Relaxed structures from a DFT study of a regular Si-Si bond near the interface of SiO2 on Si(001) (model 3)

They can include metastable forms and reference structures, such as a clean host or a free molecule. Learned potentials proposed many of the starting structures, and made any amorphous part.

A reaction's end (H8O69Si133), relaxed in r2SCAN:
210
Lattice="10.8886 0 0 0 10.8886 0 0.5359 0.1607 30.0152" pbc="T T T"
O 2.82 8.2 0.1
O 8.327 2.713 0.196
Si 4.411 4.101 0.589
Si 1.664 7.109 0.551
Si 3.942 9.321 0.574
Si 1.298 1.296 0.662
Si 7.262 1.565 0.723
Si 7.462 7.385 0.722
Si 9.154 9.098 0.704
Si 9.436 3.786 0.787
Si 2.828 5.417 1.79
Si 2.848 0.049 1.913
Si 8.332 5.53 1.924
Si 0.107 8.214 1.925
Si 5.588 8.222 1.893
Si 5.693 2.776 2.011
Si 8.318 10.853 2.046
Si 0.058 2.635 2.12
Si 4.231 6.774 3.205
Si 4.241 1.397 3.281
Si 1.499 4.103 3.27
Si 9.727 6.802 3.331
Si 1.474 9.585 3.29
Si 6.995 4.176 3.351
Si 6.854 9.58 3.358
Si 9.645 1.285 3.462
Si 2.872 2.758 4.639
Si 2.87 8.172 4.58
Si 8.296 8.187 4.641
Si 5.55 0.058 4.717
Si 8.311 2.756 4.707
Si 0.179 5.451 4.689
Si 5.571 5.488 4.666
Si 0.166 10.872 4.753
Si 1.519 1.397 6.036
Si 4.224 4.118 6.02
Si 9.696 4.096 6.05
Si 1.536 6.84 6.013
Si 6.942 6.842 6.027
Si 4.192 9.535 6.012
Si 9.654 9.529 6.046
Si 6.934 1.414 6.058
Si 0.158 2.738 7.411
Si 5.582 2.777 7.396
Si 2.882 5.486 7.391
Si 8.312 5.468 7.375
Si 0.152 8.188 7.373
Si 5.578 8.205 7.386
Si 2.857 10.909 7.384
Si 8.315 10.925 7.394
Si 4.218 1.403 8.719
Si 1.52 4.113 8.743
Si 9.677 6.839 8.716
Si 6.942 9.572 8.742
Si 9.672 1.389 8.782
Si 6.956 4.121 8.76
Si 4.239 6.842 8.776
Si 1.498 9.551 8.754
Si 5.582 0.072 10.069
Si 2.894 2.765 10.101
Si 8.305 2.767 10.139
Si 5.612 5.48 10.134
Si 11.042 5.492 10.057
Si 2.871 8.214 10.132
Si 8.298 8.178 10.077
Si 11.038 10.903 10.128
Si 1.545 1.395 11.447
Si 9.676 4.197 11.438
Si 9.645 9.518 11.443
Si 6.888 1.415 11.482
Si 4.256 4.114 11.495
Si 1.515 6.795 11.459
Si 6.968 6.84 11.504
Si 4.263 9.613 11.451
Si 11.093 2.852 12.697
Si 2.938 0.08 12.84
Si 10.982 8.105 12.78
Si 5.612 8.252 12.811
Si 8.232 10.872 12.751
Si 5.58 2.791 12.933
Si 2.925 5.489 12.852
Si 8.325 5.492 12.903
Si 9.587 1.526 13.836
Si 1.535 9.473 13.973
Si 1.567 4.092 14.172
Si 4.266 6.934 14.199
Si 4.243 1.423 14.345
Si 6.952 4.171 14.321
Si 9.68 6.826 14.319
Si 6.959 9.529 14.257
Si 10.894 10.892 14.908
H 9.757 10.007 15.301
Si 8.364 2.656 15.483
Si 2.767 8.21 15.521
Si 11.082 5.378 15.556
Si 5.707 5.738 15.647
Si 5.605 10.876 15.644
Si 3.007 2.955 15.702
Si 8.297 8.181 15.713
O 0.802 0.72 16.124
Si 10.082 3.618 16.733
Si 7.295 1.085 16.901
Si 4.119 4.636 16.863
Si 1.684 6.599 16.893
Si 4.034 9.609 16.879
O 2.267 2.456 17.124
Si 0.728 1.922 17.197
H 10.759 9.866 17.178
Si 6.926 7.035 17.254
Si 9.334 9.539 17.295
O 2.915 5.632 17.43
O 8.4 10.888 17.473
H 3.169 10.561 17.633
O 6.68 1.943 18.15
O 4.918 3.967 18.121
H 9.646 3.97 18.091
O 0.854 7.277 18.14
Si 5.386 8.452 18.371
O 11.198 1.234 18.592
O 9.408 8.656 18.691
Si 6.207 3.323 18.849
O 7.468 4.342 18.913
Si 7.953 5.88 19.142
O 9.58 6.101 19.085
Si 10.456 7.471 19.115
O 5.987 9.72 19.252
O 4.723 7.432 19.489
Si 10.88 1.101 20.157
O 5.742 3.017 20.348
O 9.281 0.99 20.464
O 11.025 7.911 20.568
O 7.635 6.265 20.7
Si 5.629 10.276 20.739
O 0.656 10.591 20.675
O 4.652 0.67 20.779
O 0.581 2.421 20.847
O 3.183 2.799 21.051
Si 4.498 7.555 21.097
Si 4.667 2.221 21.242
O 1.532 4.818 21.438
O 2.971 7.13 21.419
Si 10.923 9.29 21.425
O 7.014 10.721 21.421
O 4.854 9.082 21.523
Si 8.575 10.997 21.638
Si 1.731 3.203 21.653
O 9.355 9.581 21.727
O 5.443 6.573 21.955
Si 6.948 6.033 22.151
Si 2.289 5.958 22.303
O 6.956 4.468 22.591
O 5.2 2.426 22.761
O 0.824 9.089 22.817
O 8.748 0.909 23.024
O 3.462 5.159 23.084
O 1.539 2.734 23.182
O 7.634 6.894 23.342
O 1.341 6.597 23.439
Si 6.192 3.421 23.574
H 2.001 3.196 23.891
Si 0.645 7.958 23.958
O 9.981 7.642 24.161
O 7.215 2.51 24.427
Si 8.11 1.163 24.477
O 5.335 4.295 24.635
Si 3.929 5.076 24.618
Si 8.547 7.147 24.654
O 7.211 10.755 24.896
O 2.752 4.194 25.31
O 4.076 6.544 25.265
O 1.267 8.472 25.341
O 9.345 1.403 25.492
O 8.695 5.747 25.472
O 7.96 8.307 25.633
O 5.447 8.805 25.689
H 2.77 10.482 25.711
Si 6.902 9.51 25.892
O 0.768 2.68 26.161
Si 4.555 7.627 26.374
Si 2.119 9.359 26.393
Si 10.165 2.208 26.62
Si 2.053 3.545 26.611
O 9.349 3.572 26.964
Si 8.976 5.153 26.951
O 3.254 8.353 27.011
O 3.145 2.583 27.307
O 5.32 4.126 27.383
O 6.957 10.139 27.393
O 5.415 6.803 27.483
O 1.132 9.951 27.534
O 1.674 4.762 27.594
O 10.211 6.002 27.606
O 5.411 1.423 27.683
O 7.628 5.349 27.816
O 10.36 1.164 27.851
Si 4.601 2.79 27.974
Si 6.04 5.423 28.063
Si 6.178 0.206 28.444
Si 0.59 5.529 28.51
Si 11.043 10.749 28.544
O 9.936 9.719 29.139
O 1.367 6.745 29.239
O 5.107 10.18 29.246
H 7.713 7.31 29.303
O 7.231 0.908 29.442
O 4.447 3.081 29.563
O 10.901 4.465 29.569
H 2.343 2.388 29.668
O 5.769 5.347 29.666
O 0.963 0.329 29.86

A reaction's end (H8O69Si133), relaxed in HSE06:
210
Lattice="10.8886 0 0 0 10.8886 0 0.5359 0.1607 30.0152" pbc="T T T"
O 2.821 8.184 0.177
O 8.318 2.706 0.273
Si 4.407 4.115 0.64
Si 1.667 7.093 0.624
Si 3.938 9.307 0.646
Si 1.293 1.276 0.728
Si 7.249 1.561 0.788
Si 7.465 7.378 0.798
Si 9.152 9.102 0.763
Si 9.434 3.772 0.853
Si 2.832 5.412 1.866
Si 2.828 0.022 1.986
Si 8.328 5.515 1.992
Si 0.098 8.201 1.983
Si 5.584 8.206 1.961
Si 5.673 2.768 2.064
Si 8.303 10.843 2.11
Si 0.051 2.612 2.184
Si 4.226 1.382 3.336
Si 1.495 4.083 3.329
Si 4.228 6.762 3.278
Si 6.981 4.16 3.41
Si 9.72 6.787 3.391
Si 1.458 9.56 3.362
Si 6.845 9.565 3.42
Si 9.634 1.265 3.528
Si 2.856 8.149 4.646
Si 2.858 2.735 4.699
Si 0.169 5.429 4.743
Si 5.561 5.466 4.732
Si 8.282 8.164 4.696
Si 5.533 0.041 4.77
Si 8.294 2.735 4.764
Si 0.147 10.844 4.823
Si 1.505 1.374 6.095
Si 6.917 1.391 6.112
Si 4.21 4.092 6.079
Si 9.683 4.073 6.1
Si 1.523 6.811 6.07
Si 6.932 6.821 6.087
Si 4.177 9.517 6.067
Si 9.631 9.492 6.112
Si 8.3 5.44 7.427
Si 2.862 5.455 7.446
Si 11.02 8.142 7.434
Si 5.56 8.184 7.437
Si 2.839 10.882 7.441
Si 8.286 10.895 7.447
Si 0.139 2.714 7.465
Si 5.563 2.746 7.453
Si 4.2 1.371 8.778
Si 9.65 1.355 8.822
Si 1.504 4.082 8.802
Si 6.944 4.093 8.805
Si 4.216 6.819 8.816
Si 9.668 6.784 8.789
Si 1.47 9.521 8.795
Si 6.913 9.548 8.803
Si 11.025 5.427 10.149
Si 8.288 8.151 10.11
Si 5.547 10.93 10.144
Si 2.87 2.727 10.157
Si 8.285 2.724 10.178
Si 5.59 5.453 10.16
Si 2.834 8.181 10.168
Si 11.013 10.871 10.169
Si 1.513 1.354 11.498
Si 6.873 1.395 11.536
Si 4.242 4.086 11.523
Si 9.672 4.082 11.522
Si 1.494 6.774 11.515
Si 6.953 6.814 11.511
Si 9.623 9.491 11.487
Si 4.189 9.586 11.504
Si 11.055 2.709 12.836
Si 10.954 8.088 12.834
Si 5.575 8.221 12.796
Si 8.21 10.839 12.795
Si 2.907 5.448 12.877
Si 8.301 5.437 12.882
Si 2.853 10.928 12.919
Si 5.556 2.771 12.972
Si 9.591 1.323 14.042
Si 1.442 9.455 14.108
Si 1.56 4.048 14.205
Si 4.284 6.886 14.186
Si 6.875 9.524 14.239
Si 6.958 4.158 14.325
Si 9.626 6.764 14.292
Si 4.194 1.408 14.363
Si 10.867 10.769 15.361
Si 8.372 2.677 15.504
Si 2.827 8.168 15.502
Si 11.099 5.383 15.555
Si 5.76 5.758 15.638
Si 8.235 8.184 15.623
Si 3.033 2.968 15.739
Si 5.576 10.904 15.656
O 1.039 0.88 16.106
H 10.738 7.88 16.087
H 0.393 8.404 16.141
Si 10.101 3.651 16.75
Si 4.21 4.622 16.845
Si 7.261 1.154 16.902
Si 1.787 6.553 16.889
Si 4.006 9.627 16.872
Si 9.387 9.753 16.893
Si 0.807 2.017 17.233
O 2.324 2.607 17.227
Si 6.898 7.128 17.251
O 3.009 5.597 17.409
O 8.332 10.905 17.412
H 3.086 10.556 17.583
O 5.015 4.004 18.116
H 9.685 4.056 18.104
O 6.75 2.005 18.196
O 1.071 7.173 18.22
O 9.973 8.997 18.234
Si 5.369 8.539 18.382
O 11.182 1.25 18.559
Si 6.304 3.405 18.867
O 7.545 4.457 18.898
O 9.546 6.446 18.948
Si 10.612 7.678 18.948
Si 7.975 6.019 19.127
O 5.977 9.819 19.234
O 4.766 7.522 19.53
Si 10.91 1.245 20.145
O 5.828 3.119 20.366
O 11.041 8.132 20.438
O 9.324 1.182 20.517
O 4.662 0.786 20.75
O 0.659 2.603 20.704
O 7.712 6.306 20.718
Si 5.648 10.399 20.715
O 0.691 10.776 20.736
O 3.249 2.95 21.022
Si 4.566 7.67 21.136
Si 4.713 2.334 21.223
O 1.594 4.958 21.427
Si 10.928 9.439 21.381
O 7.035 10.884 21.357
O 3.046 7.254 21.484
O 4.915 9.204 21.535
Si 8.59 0.243 21.626
Si 1.782 3.34 21.587
O 9.349 9.706 21.631
O 5.531 6.699 21.983
Si 7.017 6.107 22.173
Si 2.334 6.076 22.329
O 6.966 4.553 22.64
O 5.218 2.506 22.752
O 0.778 9.172 22.782
O 8.737 0.935 23.068
O 1.533 2.817 23.09
O 3.475 5.257 23.13
O 1.348 6.71 23.43
O 7.742 6.943 23.356
Si 6.196 3.485 23.595
H 1.967 3.242 23.834
Si 0.669 8.074 23.956
O 10.03 7.749 24.276
O 7.207 2.554 24.437
Si 8.087 1.2 24.511
O 5.319 4.323 24.666
Si 3.918 5.109 24.663
Si 8.592 7.214 24.705
O 7.18 10.804 24.947
O 2.732 4.216 25.325
O 4.067 6.556 25.346
O 1.37 8.636 25.278
O 9.316 1.441 25.53
O 8.737 5.82 25.53
O 7.948 8.363 25.658
O 5.438 8.819 25.748
Si 6.881 9.55 25.936
H 2.844 10.599 25.886
O 0.761 2.681 26.179
Si 4.544 7.647 26.441
Si 2.149 9.435 26.444
Si 2.036 3.562 26.628
Si 10.156 2.23 26.652
O 9.362 3.609 26.993
Si 8.98 5.188 27
O 3.241 8.383 27.06
O 3.134 2.62 27.338
O 5.318 4.137 27.435
O 6.925 10.171 27.439
O 1.631 4.763 27.615
O 5.396 6.819 27.552
O 1.093 9.951 27.56
O 10.195 6.019 27.707
O 5.373 1.435 27.769
O 7.613 5.369 27.836
O 10.348 1.175 27.874
Si 4.579 2.815 28.027
Si 6.032 5.436 28.113
Si 6.155 0.219 28.512
Si 0.581 5.517 28.578
Si 11.025 10.762 28.579
O 9.928 9.739 29.203
O 1.385 6.707 29.316
O 5.107 10.181 29.328
H 7.717 7.292 29.382
O 7.215 0.917 29.503
O 4.409 3.123 29.608
O 10.902 4.449 29.637
O 5.778 5.348 29.717
H 2.382 2.376 29.768
O 0.963 0.347 29.88

A reaction's end (H8O69Si133), relaxed in HSE06:
210
Lattice="10.8886 0 0 0 10.8886 0 0.5359 0.1607 30.0152" pbc="T T T"
O 2.836 8.207 0.168
O 8.332 2.729 0.265
Si 4.427 4.123 0.637
Si 1.682 7.115 0.612
Si 3.954 9.329 0.638
Si 1.309 1.3 0.715
Si 7.269 1.578 0.779
Si 9.444 3.797 0.85
Si 7.481 7.399 0.793
Si 9.173 9.116 0.763
Si 2.85 5.433 1.851
Si 2.85 0.051 1.972
Si 8.344 5.541 1.989
Si 0.12 8.223 1.978
Si 5.602 8.233 1.953
Si 5.698 2.787 2.06
Si 8.326 10.867 2.1
Si 0.07 2.64 2.171
Si 4.247 1.407 3.328
Si 1.513 4.112 3.317
Si 4.245 6.788 3.263
Si 1.482 9.59 3.347
Si 7 4.187 3.402
Si 9.74 6.814 3.385
Si 6.866 9.593 3.41
Si 9.655 1.297 3.513
Si 2.88 8.182 4.631
Si 2.881 2.768 4.685
Si 0.193 5.461 4.734
Si 5.581 5.5 4.717
Si 8.307 8.199 4.686
Si 5.559 0.071 4.761
Si 8.319 2.768 4.752
Si 0.174 10.883 4.8
Si 1.527 1.409 6.078
Si 6.943 1.426 6.1
Si 4.232 4.13 6.063
Si 9.705 4.108 6.089
Si 1.547 6.85 6.057
Si 6.953 6.855 6.07
Si 4.201 9.548 6.054
Si 9.661 9.54 6.089
Si 8.322 0.049 7.431
Si 0.166 2.751 7.448
Si 5.591 2.789 7.433
Si 2.891 5.497 7.431
Si 8.323 5.48 7.411
Si 0.162 8.199 7.41
Si 5.588 8.218 7.423
Si 2.865 10.921 7.421
Si 9.685 6.853 8.749
Si 4.226 1.415 8.751
Si 9.679 1.403 8.814
Si 1.527 4.126 8.777
Si 6.965 4.134 8.792
Si 4.247 6.856 8.809
Si 1.506 9.564 8.785
Si 6.951 9.585 8.776
Si 5.59 0.086 10.097
Si 2.902 2.777 10.129
Si 11.05 5.508 10.087
Si 8.307 8.191 10.105
Si 8.312 2.779 10.169
Si 5.621 5.493 10.16
Si 2.877 8.227 10.161
Si 11.045 10.916 10.154
Si 1.552 1.407 11.468
Si 6.895 1.429 11.508
Si 4.264 4.128 11.516
Si 9.681 4.212 11.461
Si 1.522 6.811 11.486
Si 6.975 6.855 11.526
Si 9.653 9.533 11.467
Si 4.269 9.627 11.473
Si 11.1 2.865 12.71
Si 10.991 8.126 12.804
Si 5.617 8.266 12.827
Si 8.239 10.884 12.77
Si 2.946 0.095 12.858
Si 2.936 5.504 12.869
Si 8.33 5.507 12.921
Si 5.587 2.807 12.952
Si 9.596 1.539 13.847
Si 1.548 9.493 13.996
Si 1.573 4.106 14.179
Si 4.276 6.947 14.215
Si 6.956 4.189 14.335
Si 9.681 6.846 14.33
Si 6.96 9.544 14.269
Si 4.246 1.439 14.357
Si 10.891 10.899 14.927
H 9.751 9.996 15.271
Si 8.367 2.671 15.482
Si 11.088 5.396 15.549
Si 2.78 8.22 15.533
Si 3.003 2.968 15.711
Si 5.711 5.752 15.666
Si 8.285 8.19 15.723
Si 5.604 10.89 15.651
O 0.764 0.721 16.165
Si 10.082 3.644 16.723
Si 7.292 1.106 16.9
Si 4.116 4.648 16.872
Si 1.685 6.61 16.894
Si 4.044 9.62 16.893
O 2.256 2.46 17.119
Si 0.715 1.945 17.209
H 10.735 9.885 17.172
Si 6.925 7.049 17.28
Si 9.314 9.552 17.297
O 2.911 5.643 17.431
O 8.385 10.9 17.47
H 3.174 10.573 17.635
O 6.68 1.974 18.139
O 4.921 3.988 18.128
H 9.634 4.02 18.071
O 0.841 7.286 18.128
Si 5.388 8.47 18.398
O 11.179 1.298 18.62
O 9.396 8.657 18.68
Si 6.207 3.342 18.856
O 7.466 4.36 18.93
O 9.582 6.118 19.112
Si 10.454 7.489 19.112
Si 7.958 5.893 19.17
O 5.978 9.743 19.273
O 4.734 7.457 19.523
Si 10.88 1.15 20.185
O 5.74 3.024 20.349
O 9.287 1.043 20.515
O 11.037 7.957 20.549
O 7.646 6.263 20.73
O 0.654 10.633 20.68
O 4.649 0.688 20.804
Si 5.631 10.301 20.76
O 0.593 2.459 20.879
O 3.191 2.826 21.079
Si 4.516 7.581 21.13
Si 4.67 2.24 21.256
Si 10.924 9.326 21.416
O 7.019 10.752 21.428
O 1.548 4.844 21.487
O 2.995 7.147 21.454
O 4.864 9.109 21.551
Si 8.577 0.133 21.662
Si 1.744 3.229 21.688
O 9.356 9.607 21.711
O 5.472 6.616 21.993
Si 6.968 6.053 22.186
Si 2.301 5.99 22.345
O 6.949 4.493 22.632
O 5.209 2.445 22.769
O 0.815 9.122 22.81
O 8.744 0.89 23.07
O 3.464 5.199 23.14
O 1.556 2.749 23.212
O 7.678 6.899 23.373
O 1.341 6.646 23.457
Si 6.188 3.433 23.599
H 1.998 3.215 23.925
Si 0.655 8.012 23.97
O 9.998 7.701 24.215
O 7.214 2.518 24.439
Si 8.107 1.175 24.515
O 5.322 4.283 24.67
Si 3.93 5.086 24.668
Si 8.571 7.179 24.693
O 7.206 10.78 24.959
O 4.098 6.543 25.326
O 1.306 8.55 25.328
O 2.746 4.213 25.355
O 9.341 1.437 25.523
O 8.737 5.79 25.521
O 7.956 8.332 25.661
O 5.45 8.815 25.751
H 2.809 10.533 25.8
Si 6.899 9.529 25.945
O 0.777 2.686 26.207
Si 4.557 7.636 26.429
Si 2.133 9.393 26.429
Si 10.168 2.225 26.656
Si 2.055 3.559 26.657
O 9.366 3.597 27
Si 8.993 5.178 26.997
O 3.246 8.362 27.042
O 3.156 2.611 27.354
O 5.34 4.136 27.435
O 6.949 10.156 27.446
O 5.408 6.815 27.545
O 1.664 4.765 27.643
O 1.122 9.957 27.563
O 10.219 6.016 27.678
O 5.407 1.437 27.756
O 7.634 5.376 27.842
O 10.354 1.168 27.875
Si 4.607 2.812 28.028
Si 6.051 5.438 28.111
Si 6.182 0.221 28.506
Si 0.597 5.535 28.573
Si 11.047 10.763 28.578
O 9.953 9.738 29.2
O 1.391 6.737 29.305
O 5.124 10.195 29.319
H 7.737 7.312 29.376
O 7.238 0.925 29.498
O 4.444 3.118 29.611
O 10.907 4.48 29.636
H 2.388 2.399 29.748
O 5.795 5.357 29.714
O 0.981 0.36 29.878
